Relaxed point defects in Ba2CaMgAl2F14 (C2/c)

Each is one defect in a periodic cell, named by the atoms that it adds and removes. Nearby atoms may have rearranged, and its site needn't be the most stable one. Unless it was free, the lattice is the bulk crystal's, which may come from another functional.

O in place of one F atom (Al12Ba12Ca6F83Mg6O, charge -1), loosely relaxed in r2SCAN:
120
Lattice="6.785 -7.7969 -0.0343 6.785 7.7969 -0.0343 -0.4556 0 14.573" pbc="T T T"
Mg 6.802 -2.63 -0.025
Mg 6.8 2.597 -0.03
F 5.707 -6.187 0.312
F 5.739 -1 0.287
F 5.746 4.216 0.333
F 5.221 -3.71 0.687
F 12.023 -1.114 0.656
F 5.289 1.471 0.681
F 10.293 -2.831 1.073
F 3.522 -0.22 1.107
F 10.263 2.369 1.064
Al 5.143 -5.23 1.74
Ba 2.554 -2.772 1.691
F 7.633 -2.33 1.696
Ba 9.371 -0.222 1.677
Al 5.207 -0.046 1.717
F 0.849 0.226 1.667
F 7.65 2.869 1.692
Al 5.172 5.174 1.763
Ba 2.527 2.322 1.891
F 6.782 -4.858 2.274
F 6.862 0.29 2.259
F 6.82 5.527 2.298
F 5.002 -1.481 2.763
F 11.761 1.136 2.765
F 4.996 3.73 2.816
F 4.497 -4.169 3.094
F 11.285 -1.583 3.068
F 4.629 1.026 3.081
Ca 6.681 -2.911 3.641
Ca 6.675 2.266 3.606
Ca 0.075 -0.212 3.718
F 8.806 -4.021 4.125
F 2.076 -1.673 4.149
F 8.801 1.041 4.118
F 8.364 -1.426 4.417
O 1.76 1.167 4.351
F 8.36 3.678 4.464
F 6.52 -4.891 4.912
F 6.511 0.321 4.933
F 6.547 5.504 4.929
Al 8.216 -5.282 5.393
Ba 10.791 -2.749 5.505
F 5.657 -2.329 5.522
Ba 3.885 -0.076 5.502
Al 8.156 -0.012 5.485
F 12.456 0.243 5.507
Ba 10.805 2.405 5.503
F 5.692 2.86 5.524
Al 8.18 5.134 5.492
F 9.825 -0.191 6.135
F 3.043 -2.863 6.203
F 3.081 2.516 6.24
F 8.029 -3.707 6.495
F 1.309 -1.121 6.543
F 8.071 1.506 6.519
F 7.628 -6.184 6.892
F 7.6 -0.975 6.903
F 7.584 4.212 6.924
Mg 6.526 -2.601 7.227
Mg -0.222 0.007 7.276
Mg 6.529 2.592 7.252
F 5.45 -4.211 7.62
F 5.465 0.984 7.615
F 5.491 6.187 7.618
F 5.008 -1.51 8.038
F 11.798 1.099 7.977
F 5.023 3.706 8.02
F 10.048 -2.379 8.377
F 3.244 0.209 8.424
F 10.024 2.79 8.399
Ba 2.305 2.815 8.943
Al 4.919 -5.175 9.04
F 7.385 -2.845 8.967
Ba 2.334 -2.399 8.972
F 0.617 -0.263 9.006
Al 4.92 0.025 9.034
Ba 9.106 0.184 8.951
F 7.391 2.325 8.974
Al 4.937 5.231 9.04
F 6.574 -5.491 9.578
F 6.578 -0.293 9.584
F 6.591 4.9 9.585
F 4.723 -3.741 10.105
F 11.528 -1.128 10.056
F 4.735 1.463 10.096
F 4.306 -1.031 10.417
F 11.093 1.558 10.377
F 4.311 4.173 10.406
Ca 6.451 -7.466 10.89
Ca 6.431 -2.276 10.892
Ca 6.432 2.92 10.886
F 8.569 -1.041 11.389
F 1.768 1.568 11.401
F 8.57 4.154 11.381
F 8.121 -3.728 11.714
F 1.355 -1.143 11.716
F 8.143 1.457 11.696
F 6.291 -5.505 12.225
F 6.3 -0.308 12.223
F 6.297 4.884 12.214
Al 7.953 5.221 12.743
Al 7.954 -5.18 12.764
F 5.494 -2.881 12.817
Ba 10.546 -2.441 12.832
F 12.253 -0.275 12.762
Al 7.955 0.021 12.759
Ba 3.763 0.215 12.839
F 5.499 2.339 12.815
Ba 10.555 2.79 12.806
F 2.843 -2.387 13.395
F 9.631 0.2 13.373
F 2.856 2.792 13.363
F 7.875 -1.506 13.788
F 1.082 1.072 13.787
F 7.878 3.697 13.781
F 7.416 -4.239 14.197
F 7.417 0.984 14.18
F 7.396 6.174 14.161
Mg 13.1 -0.009 14.482

O in place of one F atom (Al12Ba12Ca6F83Mg6O, charge +1), relaxed in r2SCAN:
120
Lattice="6.785 -7.7969 -0.0343 6.785 7.7969 -0.0343 -0.4556 0 14.573" pbc="T T T"
F 5.734 -6.187 0.332
F 5.73 -1.001 0.328
F 5.734 4.197 0.334
F 5.278 -3.699 0.723
F 12.049 -1.112 0.674
F 5.291 1.492 0.745
F 10.291 -2.825 1.094
F 3.506 -0.213 1.1
F 10.297 2.401 1.085
Ba 9.365 -0.178 1.633
Al 5.184 -5.223 1.748
Ba 2.572 -2.788 1.659
F 7.664 -2.338 1.684
Al 5.169 -0.048 1.741
F 0.871 0.246 1.709
Ba 2.578 2.393 1.678
F 7.676 2.833 1.659
Al 5.173 5.168 1.744
F 6.841 -4.898 2.298
F 6.824 0.258 2.315
F 6.826 5.493 2.29
F 4.958 -1.471 2.819
F 11.767 1.146 2.787
F 4.999 3.738 2.825
F 4.564 -4.151 3.116
F 11.332 -1.55 3.07
F 4.551 1.016 3.106
Ca 6.649 2.256 3.484
Ca 6.683 -2.919 3.576
Ca 6.685 7.474 3.582
F 8.907 -4.131 4.117
F 1.953 -1.622 4.136
F 8.744 1.085 4.111
F 1.627 1.157 4.371
F 8.237 3.681 4.418
F 8.304 -1.375 4.451
F 6.59 -4.891 4.918
F 6.434 5.428 4.926
F 6.444 0.472 4.98
Al 8.251 -5.209 5.407
F 4.392 2.641 5.445
F 5.736 -2.363 5.519
Ba 10.654 -2.448 5.542
Ba 3.968 -0.369 5.513
Al 8.104 0.081 5.492
F 12.505 0.226 5.494
Ba 10.826 2.429 5.493
Al 8.1 5.124 5.459
F 2.987 -2.893 6.122
F 9.79 -0.045 6.137
O 3.197 2.221 6.232
F 8.17 -3.703 6.482
F 1.277 -1.153 6.517
F 7.997 1.591 6.52
F 7.803 -6.202 6.841
F 7.609 -0.935 6.887
F 7.49 4.163 6.856
Mg 6.608 -2.601 7.247
Mg -0.172 0.019 7.286
Mg 6.621 2.582 7.509
F 5.55 -4.219 7.581
F 5.512 1.008 7.591
F 5.522 6.201 7.604
F 11.871 1.11 7.938
F 5.052 3.699 7.932
F 5.051 -1.498 7.965
F 10.088 -2.385 8.334
F 10.091 2.803 8.315
F 3.29 0.185 8.396
Al 4.971 -5.166 9.007
F 7.464 -2.851 8.963
Ba 2.369 -2.412 9.009
F 0.665 -0.261 9.003
Al 4.959 0.019 9.015
Ba 9.173 0.171 9.013
Ba 2.371 2.79 9.049
Al 4.972 5.222 9.014
F 7.534 2.315 9.112
F 6.617 -0.31 9.541
F 6.621 4.841 9.53
F 6.624 -5.498 9.559
F 11.569 -1.146 10.039
F 4.77 -3.724 10.05
F 4.793 1.475 10.055
F 11.133 1.572 10.337
F 4.347 -1.033 10.385
F 4.348 4.16 10.365
Ca 6.473 -7.473 10.896
Ca 6.473 -2.283 10.89
Ca 6.475 2.919 10.966
F 8.602 -1.043 11.397
F 1.817 1.554 11.43
F 8.596 4.165 11.388
F 8.183 -3.745 11.696
F 1.393 -1.141 11.724
F 8.18 1.458 11.727
F 6.326 -5.496 12.199
F 6.323 -0.303 12.197
F 6.314 4.908 12.194
Al 7.97 5.225 12.749
Al 7.976 -5.179 12.76
F 5.49 -2.859 12.807
Ba 10.568 -2.415 12.813
F 12.267 -0.254 12.77
Al 7.972 0.014 12.764
Ba 3.783 0.165 12.837
F 5.454 2.33 12.829
Ba 10.58 2.771 12.797
F 2.848 -2.407 13.439
F 9.635 0.193 13.42
F 2.855 2.794 13.441
F 7.876 -1.512 13.786
F 1.088 1.091 13.817
F 7.857 3.69 13.764
F 7.412 -4.224 14.179
F 7.394 0.966 14.182
F 7.404 6.174 14.17
Mg 6.35 -2.609 14.53
Mg 6.341 2.589 14.521
Mg -0.445 -0.004 14.56

O in place of one F atom (Al12Ba12Ca6F83Mg6O, atomic moments summing to 0.8 μB), loosely relaxed in r2SCAN:
120
Lattice="6.785 -7.7969 -0.0343 6.785 7.7969 -0.0343 -0.4556 0 14.573" pbc="T T T"
Mg 6.791 -2.598 -0.033
F 5.725 -6.181 0.32
F 5.726 -0.982 0.314
F 5.721 4.213 0.31
F 5.262 -3.702 0.716
F 12.04 -1.102 0.677
F 5.256 1.498 0.704
F 10.282 -2.807 1.061
F 3.498 -0.203 1.101
F 10.285 2.394 1.069
Al 5.169 -5.228 1.745
Ba 2.567 -2.791 1.699
F 7.643 -2.344 1.694
Ba 9.35 -0.188 1.668
Al 5.169 -0.027 1.737
F 0.861 0.269 1.722
Ba 2.577 2.424 1.652
F 7.643 2.86 1.689
Al 5.167 5.164 1.737
F 6.823 -4.906 2.298
F 6.822 0.303 2.28
F 6.82 5.493 2.277
F 4.97 -1.465 2.789
F 11.747 1.129 2.76
F 4.971 3.726 2.788
F 4.544 -4.168 3.111
F 11.317 -1.581 3.069
F 4.544 1.036 3.099
Ca 6.657 -2.92 3.613
Ca 6.672 2.273 3.606
Ca 6.642 7.455 3.586
F 8.817 -4.242 4.107
F 2.03 -1.606 4.135
F 8.806 1.017 4.107
F 8.371 -1.485 4.432
F 8.373 3.709 4.44
O 1.595 1.079 4.531
F 6.528 0.302 4.917
F 6.524 5.488 4.918
F 6.511 -4.851 4.961
Al 8.163 -5.197 5.529
Ba 10.781 -2.789 5.52
F 5.685 -2.315 5.526
Al 8.173 -0.034 5.475
F 12.481 0.257 5.489
Ba 10.778 2.408 5.516
F 5.687 2.848 5.527
Al 8.177 5.166 5.472
Ba 4.021 -0.171 5.557
F 9.84 -0.212 6.117
F 3.053 -2.803 6.166
F 3.048 2.461 6.256
F 8.066 -3.652 6.5
F 1.296 -1.076 6.505
F 8.086 1.503 6.495
F 7.597 -6.168 6.93
F 7.606 -0.967 6.906
F 7.605 4.228 6.902
Mg 13.324 0 7.218
Mg 6.531 -2.582 7.254
Mg 6.55 2.601 7.251
F 5.472 -4.205 7.613
F 5.481 0.989 7.615
F 5.481 6.181 7.605
F 5.004 -1.492 8.011
F 11.794 1.105 7.963
F 5.028 3.705 8.01
F 10.047 -2.393 8.373
F 3.252 0.218 8.416
F 10.038 2.806 8.374
Al 4.927 -5.169 9.035
F 7.395 -2.851 8.973
Ba 2.324 -2.404 8.994
F 0.614 -0.272 9.002
Al 4.925 0.035 9.038
Ba 9.109 0.19 8.962
F 7.407 2.337 8.971
Ba 2.323 2.811 9.013
Al 4.936 5.229 9.036
F 6.581 -5.5 9.574
F 6.579 -0.298 9.58
F 6.589 4.903 9.582
F 4.732 -3.734 10.095
F 11.523 -1.131 10.056
F 4.736 1.468 10.1
F 4.309 -1.031 10.405
F 11.094 1.564 10.366
F 4.317 4.168 10.404
Ca 6.442 -7.475 10.889
Ca 6.437 -2.275 10.893
Ca 6.448 2.926 10.892
F 8.569 -1.038 11.391
F 1.786 1.561 11.425
F 8.574 4.164 11.39
F 8.146 -3.736 11.691
F 1.36 -1.134 11.733
F 8.146 1.462 11.696
F 6.298 -5.504 12.214
F 6.301 -0.306 12.22
F 6.302 4.893 12.22
Al 7.951 -5.17 12.75
F 5.483 -2.863 12.817
Ba 10.562 -2.4 12.792
F 12.269 -0.264 12.78
Al 7.956 0.028 12.755
Ba 3.771 0.191 12.831
F 5.485 2.335 12.814
Ba 10.556 2.793 12.793
Al 7.956 5.227 12.755
F 2.844 -2.39 13.418
F 9.629 0.206 13.383
F 2.841 2.81 13.412
F 7.871 -1.495 13.793
F 1.084 1.105 13.822
F 7.873 3.703 13.79
F 7.402 -4.211 14.175
F 7.408 0.986 14.181
F 7.406 6.183 14.182
Mg 6.339 2.6 14.536
Mg -0.449 0 14.571

O in place of one F atom (Al12Ba12Ca6F83Mg6O, charge +2, atomic moments summing to 0.9 μB), loosely relaxed in r2SCAN:
120
Lattice="6.785 -7.7969 -0.0343 6.785 7.7969 -0.0343 -0.4556 0 14.573" pbc="T T T"
Mg 0.016 -0.003 0
F 5.746 -6.186 0.332
F 5.722 -1.007 0.338
F 5.735 4.193 0.333
F 5.294 -3.696 0.732
F 12.059 -1.11 0.674
F 5.292 1.494 0.754
F 10.297 -2.82 1.097
F 3.503 -0.213 1.114
F 10.31 2.402 1.075
Ba 2.573 -2.799 1.636
Ba 9.379 -0.161 1.615
F 7.703 2.827 1.637
Al 5.194 -5.224 1.749
F 7.685 -2.331 1.675
Al 5.167 -0.044 1.747
F 0.883 0.257 1.726
Ba 2.589 2.413 1.651
Al 5.183 5.167 1.741
F 6.854 -4.901 2.307
F 6.827 0.248 2.315
F 6.837 5.494 2.284
F 4.953 -1.464 2.843
F 11.777 1.146 2.786
F 5.009 3.741 2.834
F 4.569 -4.152 3.115
F 11.343 -1.539 3.062
F 4.555 1.022 3.119
Ca 6.686 -2.911 3.544
Ca 6.685 2.257 3.457
Ca 6.683 7.459 3.578
F 8.875 -4.117 4.15
F 1.95 -1.622 4.135
F 8.742 1.087 4.112
F 1.676 1.185 4.42
F 8.238 3.684 4.416
F 8.307 -1.362 4.463
F 6.527 -4.882 4.922
F 6.429 5.431 4.926
F 6.434 0.482 4.981
Al 8.156 -5.176 5.404
F 4.327 2.647 5.367
F 5.787 -2.4 5.527
Ba 10.686 -2.355 5.534
Ba 4.027 -0.511 5.488
Al 8.092 0.098 5.499
F 12.516 0.231 5.497
Ba 10.782 2.43 5.505
Al 8.091 5.121 5.46
F 2.99 -2.903 6.109
O 3.237 2.168 6.13
F 9.784 -0.015 6.15
F 8.229 -3.745 6.52
F 1.287 -1.152 6.511
F 7.991 1.6 6.527
F 7.843 -6.203 6.834
F 7.614 -0.937 6.888
F 7.501 4.173 6.867
Mg 6.622 -2.594 7.278
Mg -0.161 0.016 7.29
Mg 6.645 2.598 7.539
F 5.576 -4.221 7.583
F 5.513 1.03 7.575
F 5.527 6.204 7.599
F 5.048 -1.488 7.947
F 11.887 1.114 7.938
F 5.02 3.691 7.873
F 10.085 -2.379 8.318
F 10.105 2.809 8.303
F 3.296 0.22 8.363
Al 4.976 -5.163 9.007
F 7.48 -2.851 8.977
Ba 2.367 -2.408 9.025
F 0.678 -0.258 9.004
Al 4.959 0.035 9.001
Ba 9.173 0.17 9.028
Al 4.966 5.217 8.996
F 7.554 2.305 9.135
Ba 2.348 2.797 9.147
F 6.614 -0.311 9.528
F 6.61 4.803 9.495
F 6.624 -5.499 9.574
F 4.775 -3.718 10.043
F 11.576 -1.156 10.032
F 4.798 1.488 10.043
F 11.131 1.574 10.335
F 4.346 4.155 10.346
F 4.341 -1.02 10.367
Ca 6.464 -7.481 10.885
Ca 6.464 -2.272 10.882
Ca 6.482 2.915 10.977
F 8.597 -1.051 11.398
F 1.802 1.536 11.444
F 8.59 4.165 11.382
F 8.167 -3.763 11.68
F 1.389 -1.143 11.717
F 8.184 1.451 11.73
F 6.308 -5.509 12.21
F 6.315 -0.308 12.196
F 6.308 4.917 12.183
Al 7.967 5.225 12.741
Al 7.962 -5.185 12.762
F 5.483 -2.867 12.806
Ba 10.562 -2.432 12.814
F 12.267 -0.259 12.776
Al 7.969 0.007 12.761
Ba 3.777 0.155 12.836
F 5.442 2.323 12.829
Ba 10.552 2.766 12.802
F 2.849 -2.409 13.433
F 9.639 0.18 13.416
F 2.847 2.793 13.435
F 7.848 3.689 13.749
F 7.87 -1.518 13.776
F 1.085 1.094 13.828
F 7.405 -4.215 14.169
F 7.393 0.961 14.176
F 7.405 6.181 14.16
Mg 6.351 -2.603 14.532
Mg 6.342 2.586 14.516

O in place of one F atom (Al12Ba12Ca6F83Mg6O, charge +3), loosely relaxed in r2SCAN:
120
Lattice="6.785 -7.7969 -0.0343 6.785 7.7969 -0.0343 -0.4556 0 14.573" pbc="T T T"
F 5.837 -6.224 0.348
F 5.732 4.249 0.251
F 5.582 -1.015 0.368
F 5.303 -3.733 0.726
F 12.14 -1.005 0.665
F 5.201 1.501 0.702
F 10.333 -2.653 0.949
F 10.353 2.344 1.07
F 3.354 -0.136 1.232
Ba 2.751 2.725 1.536
Ba 9.317 -0.152 1.634
Al 5.218 5.235 1.649
Al 5.236 -5.253 1.741
Ba 2.631 -2.87 1.701
F 7.673 -2.365 1.654
F 7.644 2.845 1.672
Al 5.072 0 1.776
F 6.877 5.597 2.198
F 6.914 -4.938 2.269
F 6.764 0.287 2.263
F 5.028 3.791 2.691
F 11.867 1.099 2.754
F 4.913 -1.435 2.854
F 11.321 -1.579 3.022
F 4.614 -4.203 3.106
F 4.537 1.104 3.135
F 1.69 0.919 3.312
Ca 6.657 -2.898 3.554
Ca 6.671 2.265 3.591
Ca 6.482 7.298 3.668
F 8.816 -4.258 4.11
F 1.973 -1.597 4.121
F 8.809 1.005 4.08
F 8.38 -1.502 4.408
F 8.395 3.703 4.403
O 1.332 0.935 4.703
F 6.534 -4.855 4.933
F 6.536 0.27 4.9
F 6.497 5.396 4.912
Al 8.196 -0.047 5.448
Al 8.172 -5.122 5.549
Ba 10.763 -2.808 5.533
F 5.731 -2.377 5.523
F 12.423 0.231 5.513
Ba 10.734 2.434 5.526
F 5.684 2.826 5.514
Al 8.181 5.141 5.457
Ba 4.045 -0.243 5.558
F 3.072 -2.791 6.13
F 9.865 -0.227 6.091
F 3.048 2.35 6.133
F 8.122 -3.653 6.539
F 1.255 -1.126 6.504
F 8.094 1.483 6.466
F 7.596 -6.184 6.868
F 7.632 -0.989 6.879
F 7.645 4.181 6.881
Mg 6.571 2.578 7.228
Mg 6.562 -2.583 7.273
Mg 6.544 7.776 7.255
F 5.517 -4.216 7.604
F 5.51 0.97 7.606
F 5.492 6.158 7.589
F 5.04 -1.502 7.996
F 11.838 1.093 7.983
F 5.05 3.673 7.989
F 10.048 -2.442 8.322
F 10.06 2.801 8.322
F 3.273 0.2 8.365
Ba 9.148 0.162 8.939
Al 4.938 -5.166 9.025
F 7.431 -2.86 8.984
Ba 2.358 -2.436 8.984
F 0.672 -0.266 8.975
Al 4.936 0.023 9.03
F 7.433 2.321 8.958
Ba 2.36 2.75 9.041
Al 4.934 5.196 9.006
F 6.598 -5.484 9.58
F 6.598 -0.306 9.569
F 6.594 4.893 9.568
F 11.506 -1.152 9.997
F 4.737 -3.729 10.071
F 4.742 1.461 10.075
F 11.092 1.575 10.346
F 4.31 -1.034 10.386
F 4.319 4.145 10.375
Ca 6.409 -7.482 10.808
Ca 6.423 -2.273 10.897
Ca 6.443 2.917 10.885
F 8.536 -1.031 11.382
F 8.554 4.175 11.4
F 1.746 1.518 11.456
F 8.099 -3.776 11.656
F 8.132 1.471 11.695
F 1.305 -1.127 11.756
F 6.26 -0.282 12.196
F 6.27 4.882 12.224
F 6.261 -5.579 12.255
F 12.12 -0.304 12.611
Al 7.915 -5.187 12.744
Ba 10.477 -2.435 12.714
Al 7.925 0.037 12.743
F 5.422 -2.848 12.809
Ba 3.728 0.155 12.833
F 5.447 2.328 12.806
Ba 10.504 2.78 12.777
Al 7.929 5.226 12.765
F 9.588 0.2 13.406
F 2.815 2.8 13.391
F 2.81 -2.39 13.45
F 7.791 -1.484 13.76
F 7.837 3.713 13.801
F 1.051 1.113 13.917
F 7.379 -4.174 14.129
Mg 13.024 -0.001 14.213
F 7.356 0.992 14.163
F 7.376 6.232 14.183
Mg 6.288 -2.569 14.527
Mg 6.308 2.601 14.534

One interstitial Cu atom (Al8Ba8Ca4CuF56Mg4, net moment 1 μB), relaxed in r2SCAN with the lattice free:
81
Lattice="6.8469 -2.6366 -0.1174 6.8082 7.8089 -0.0804 13.0966 -10.4431 14.4706" pbc="T T T"
F 5.9 -1.026 0.159
F 5.886 4.255 0.169
F 12.176 4.063 0.515
F 5.384 1.434 0.597
F 3.623 -0.306 0.889
F 10.457 2.297 0.862
Ba 9.453 -0.287 1.445
Al 12.119 2.523 1.505
Ba 9.437 4.978 1.549
F 7.782 -2.407 1.617
Al 5.286 -0.129 1.582
F 7.794 2.805 1.613
F 13.753 2.902 2.099
F 6.921 0.22 2.211
F 12.07 0.998 2.414
F 5.069 -1.622 2.566
F 11.439 -1.817 2.823
F 11.408 3.494 2.906
Ca 13.639 -0.414 3.41
Ca 6.71 -2.949 3.547
F 8.8 -4.174 4.107
Cu 10.893 -0.026 4.226
F 8.649 1.11 4.261
F 15.206 1.155 4.349
F 8.217 -1.469 4.557
F 13.242 -2.313 4.848
F 13.293 2.896 4.792
F 12.416 -5.075 5.368
Ba 17.569 0.042 5.442
F 12.587 0.286 5.392
Al 14.924 2.596 5.387
Ba 10.739 -2.846 5.532
Al 14.887 -2.638 5.454
F 9.779 -5.356 6.159
F 9.685 -0.211 6.307
F 7.99 -3.686 6.488
F 14.798 -1.122 6.5
F 14.375 1.642 6.817
F 14.272 -3.574 6.858
Mg 13.3 -5.228 7.139
Mg 13.3 0.016 7.201
F 12.251 -6.836 7.541
F 12.189 -1.595 7.547
F 18.597 -1.497 7.79
F 11.755 -4.103 7.902
F 16.834 -5.057 8.26
F 16.835 0.207 8.261
Ba 15.876 -7.628 8.86
F 14.165 -5.498 8.874
Ba 15.865 -2.417 8.864
F 14.159 -0.252 8.926
Al 11.7 -7.816 8.96
Al 11.672 -2.586 8.969
F 13.359 -8.16 9.472
F 13.334 -2.92 9.485
F 18.341 -3.798 9.928
F 11.526 -6.389 10.033
F 17.926 -6.308 10.214
F 17.897 -1.088 10.225
Ca 20.057 -2.334 10.724
Ca 13.229 -4.903 10.803
F 15.381 -8.898 11.26
F 15.363 -3.679 11.284
F 21.786 -3.805 11.485
F 14.948 -6.396 11.558
F 19.955 -5.575 12.022
F 13.111 -8.166 12.11
Al 21.617 -5.245 12.543
Ba 17.428 -10.266 12.626
F 19.14 -8.142 12.606
Al 14.773 -7.827 12.626
F 19.133 -2.951 12.637
Ba 17.412 -5.044 12.653
F 23.304 -5.069 13.126
F 16.458 -7.651 13.224
F 21.549 -6.762 13.591
F 14.702 -9.354 13.668
F 21.085 -9.492 13.934
F 21.092 -4.281 13.984
Mg 20.002 -7.868 14.34
Mg 19.994 -2.676 14.368
